Relaxed structures from a DFT study of Ge on Si's site next to P on Si's site in SiO2 (P3221)

They can include metastable forms, forms that only their symmetry keeps from distorting, and reference structures, such as a clean host or a free molecule. Many lattices were held, and may come from another functional. Learned potentials proposed many of the starting structures, and made any amorphous part.

A supercell with the defect (1 Ge, 96 O, 1 P and 46 Si atoms, net moment 1 μB), relaxed in HSE06:
144
Lattice="-12.2981 4.2602 0 -2.4596 -12.7805 0 7.3788 4.2602 10.8321" pbc="T T T"
Si -6.056 -10.517 0.004
Si -8.573 -6.266 0.035
Si -11.006 -2.016 0.001
O -4.603 -10.302 0.649
O -2.181 -6.037 0.623
O -9.539 -1.794 0.63
O -12.01 2.474 0.617
O -7.107 2.569 0.632
O -7.151 -6.015 0.72
O -4.627 -1.772 0.653
O -4.656 -6.745 1.113
O -7.08 -2.522 1.136
O -2.168 -2.534 1.118
O -9.538 1.753 1.13
O -4.641 1.801 1.147
O -2.115 -11.095 1.212
O -9.609 -6.742 1.237
O -11.832 -5.511 1.169
O -11.998 -2.469 1.178
Si -3.57 -10.8 1.795
Si -6.076 -6.518 1.822
Si -1.17 -6.506 1.787
Si -8.525 -2.262 1.788
Si -3.606 -2.278 1.797
Si -10.988 2.026 1.772
Si -6.098 2.047 1.783
P -10.921 -6.365 1.975
O -11.491 -7.73 2.433
O -6.624 0.664 2.421
O -6.572 -7.907 2.466
O -1.646 -7.883 2.459
O -4.109 -3.654 2.473
O -9.035 -3.648 2.459
O 0.804 -3.575 2.498
O -1.683 0.627 2.471
O -3.533 -9.659 2.95
O -1.108 -5.349 2.915
O -3.536 -1.152 2.948
O -8.455 -1.139 2.942
O 1.424 -1.039 2.857
O -5.989 -5.401 2.978
O -6.03 3.163 2.951
O -10.576 -5.614 3.283
Si -7.527 -8.511 3.618
Si -2.601 -8.518 3.584
Si -5.054 -4.264 3.632
Si -0.16 -4.249 3.602
Si -7.529 0.015 3.587
Si -2.626 0 3.609
Si -9.982 4.326 3.582
Si -9.803 -4.237 3.738
O -3.53 -7.352 4.193
O -8.442 -7.34 4.248
O -10.863 -3.189 4.318
O -5.996 -3.116 4.252
O -1.092 -3.129 4.282
O -8.475 1.136 4.251
O -3.579 1.127 4.256
O 1.388 1.175 4.261
O 0.77 -4.931 4.73
O -6.577 -0.61 4.728
O -9.015 3.663 4.681
O -1.689 -9.12 4.778
O -4.158 -4.897 4.818
O -1.719 -0.629 4.788
O -4.16 3.623 4.782
O -8.805 -4.772 4.872
Si -3.595 -6.291 5.402
Si 1.31 -6.271 5.429
Si -8.453 -6.249 5.441
Si -6.083 -1.987 5.404
Si -1.194 -2.004 5.433
Si -3.648 2.237 5.424
Si -8.548 2.281 5.385
Si 1.286 2.286 5.432
O -6.988 -6.133 6.068
O -2.145 -6.027 6.051
O -4.634 -1.752 6.065
O -9.543 -1.724 6.066
O 0.256 -1.724 6.075
O -7.107 2.53 6.054
O -2.198 2.47 6.084
O 2.743 2.522 6.071
O -4.55 -6.913 6.544
O -7.103 -2.471 6.549
O 2.71 -2.443 6.526
O -7.073 6.08 6.549
O 0.306 -6.76 6.587
O -2.189 -2.524 6.592
O -4.664 1.738 6.572
O 0.274 1.763 6.573
Si -5.997 -6.691 7.206
Si -1.151 -6.515 7.225
Si -3.653 -2.29 7.227
Si -8.543 -2.247 7.23
Si 1.276 -2.215 7.221
Si -6.12 1.981 7.214
Si -1.176 1.999 7.239
Si 3.771 2.026 7.211
O 3.214 -7.896 7.839
O -6.665 0.596 7.811
O 3.272 0.629 7.841
O -4.116 4.718 7.814
O -1.658 -7.899 7.872
O -4.185 -3.673 7.85
O 0.743 -3.578 7.892
O -1.674 0.618 7.907
O -5.909 -5.619 8.385
O -1.082 -5.388 8.381
O 3.792 -5.402 8.398
O -3.56 -1.168 8.39
O 1.373 -1.097 8.377
O -6.042 3.07 8.406
O -1.087 3.135 8.384
O 3.82 3.128 8.382
Si 2.307 -8.513 9.021
Si -5.166 -4.321 8.972
Si -0.154 -4.256 9.049
Si -7.562 0.006 9.028
Si -2.64 -0.015 9.033
Si 2.328 0.034 9.009
Si -5.075 4.207 9.011
Si -0.15 4.278 9.027
O -6.326 -3.299 9.414
O 3.788 -3.076 9.609
O 1.389 1.184 9.633
O -5.981 5.393 9.616
O -1.07 5.446 9.644
O 1.371 -7.385 9.683
O -3.576 1.123 9.673
O -1.122 -3.171 9.765
O 0.818 -4.875 10.173
O -4.211 -4.834 10.194
O -1.729 -0.649 10.214
O 3.243 -0.584 10.184
O -6.637 -0.542 10.212
O -4.141 3.626 10.191
O 5.695 3.619 10.166
O 0.766 3.659 10.205
Ge -5.931 -2.088 10.731
Si 3.745 -1.99 10.797
Si 6.219 2.237 10.794
Si 1.305 2.271 10.821
Si -1.178 6.567 10.803
